Relaxed structures: Pt(001) on TiO2(101) (rutile structure)

The metal film is strained to fit the substrate, and the learned potential PET-MAD placed it. DFT then relaxed the substrate's upper half and the film's two nearest planes, with the rest of the film rigid.

The substrate's slab alone (48 O and 24 Ti atoms), relaxed in r2SCAN+rVV10:
72
Lattice="-5.4516 0 0 0 -13.75 0 0 0 27.7622" pbc="T T F"
O -4.374 -10.49 5.5
O -1.648 -10.135 5.5
O -4.374 -5.907 5.5
O -1.648 -5.551 5.5
O -4.374 -1.323 5.5
O -1.648 -0.968 5.5
Ti -0.374 -11.217 6.308
Ti -3.099 -9.409 6.308
Ti -0.374 -6.633 6.308
Ti -3.099 -4.825 6.308
Ti -0.374 -2.05 6.308
Ti -3.099 -0.242 6.308
O -4.751 -12.844 6.947
O -2.025 -12.364 6.947
O -4.751 -8.261 6.947
O -2.025 -7.781 6.947
O -4.751 -3.677 6.947
O -2.025 -3.198 6.947
O -0.508 -10.54 7.987
O -3.234 -10.084 7.987
O -0.508 -5.957 7.987
O -3.234 -5.501 7.987
O -0.508 -1.374 7.987
O -3.234 -0.918 7.987
Ti -4.836 -13.593 8.648
Ti -2.11 -11.615 8.649
Ti -4.836 -9.01 8.648
Ti -2.11 -7.032 8.649
Ti -4.836 -4.426 8.648
Ti -2.11 -2.449 8.649
O -0.896 -12.853 9.462
O -3.622 -12.355 9.462
O -0.896 -8.27 9.462
O -3.622 -7.772 9.462
O -0.896 -3.686 9.462
O -3.622 -3.189 9.462
O -2.087 -10.569 10.417
O -4.813 -10.056 10.417
O -2.087 -5.986 10.417
O -4.813 -5.472 10.417
O -2.087 -1.403 10.417
O -4.813 -0.889 10.417
Ti -3.609 -11.301 11.237
Ti -0.883 -9.324 11.237
Ti -3.609 -6.717 11.237
Ti -0.883 -4.74 11.237
Ti -3.609 -2.134 11.237
Ti -0.883 -0.157 11.237
O -2.482 -12.833 11.9
O -5.208 -12.375 11.9
O -2.482 -8.25 11.9
O -5.208 -7.791 11.9
O -2.482 -3.667 11.9
O -5.208 -3.208 11.9
O -3.692 -10.552 12.939
O -0.966 -10.073 12.939
O -3.692 -5.969 12.939
O -0.966 -5.489 12.939
O -3.692 -1.385 12.939
O -0.966 -0.906 12.939
Ti -2.616 -13.508 13.58
Ti -5.341 -11.7 13.58
Ti -2.616 -8.925 13.58
Ti -5.341 -7.117 13.58
Ti -2.616 -4.341 13.58
Ti -5.341 -2.533 13.58
O -4.068 -12.782 14.387
O -1.342 -12.426 14.387
O -4.068 -8.198 14.387
O -1.342 -7.843 14.387
O -4.068 -3.615 14.387
O -1.342 -3.26 14.387

The strained film alone (40 Pt atoms), relaxed in r2SCAN+rVV10:
40
Lattice="-5.4516 0 0 0 -13.75 0 0 0 27.7622" pbc="T T F"
Pt -4.673 -11.412 16.611
Pt -1.947 -11.412 16.611
Pt -4.673 -8.662 16.611
Pt -1.947 -8.662 16.611
Pt -4.673 -5.912 16.611
Pt -1.947 -5.912 16.611
Pt -4.673 -3.162 16.611
Pt -1.947 -3.162 16.611
Pt -4.673 -0.412 16.611
Pt -1.947 -0.412 16.611
Pt -3.309 -12.785 18.566
Pt -0.583 -12.785 18.566
Pt -3.309 -10.035 18.566
Pt -0.583 -10.035 18.566
Pt -3.309 -7.285 18.566
Pt -0.583 -7.285 18.566
Pt -3.309 -4.535 18.566
Pt -0.583 -4.535 18.566
Pt -3.309 -1.785 18.566
Pt -0.583 -1.785 18.566
Pt -4.67 -11.406 20.545
Pt -1.944 -11.406 20.545
Pt -4.67 -8.656 20.545
Pt -1.944 -8.656 20.545
Pt -4.67 -5.906 20.545
Pt -1.944 -5.906 20.545
Pt -4.67 -3.156 20.545
Pt -1.944 -3.156 20.545
Pt -4.67 -0.405 20.545
Pt -1.944 -0.405 20.545
Pt -3.307 -12.781 22.508
Pt -0.581 -12.781 22.508
Pt -3.307 -10.031 22.508
Pt -0.581 -10.031 22.508
Pt -3.307 -7.281 22.508
Pt -0.581 -7.281 22.508
Pt -3.307 -4.531 22.508
Pt -0.581 -4.531 22.508
Pt -3.307 -1.781 22.508
Pt -0.581 -1.781 22.508
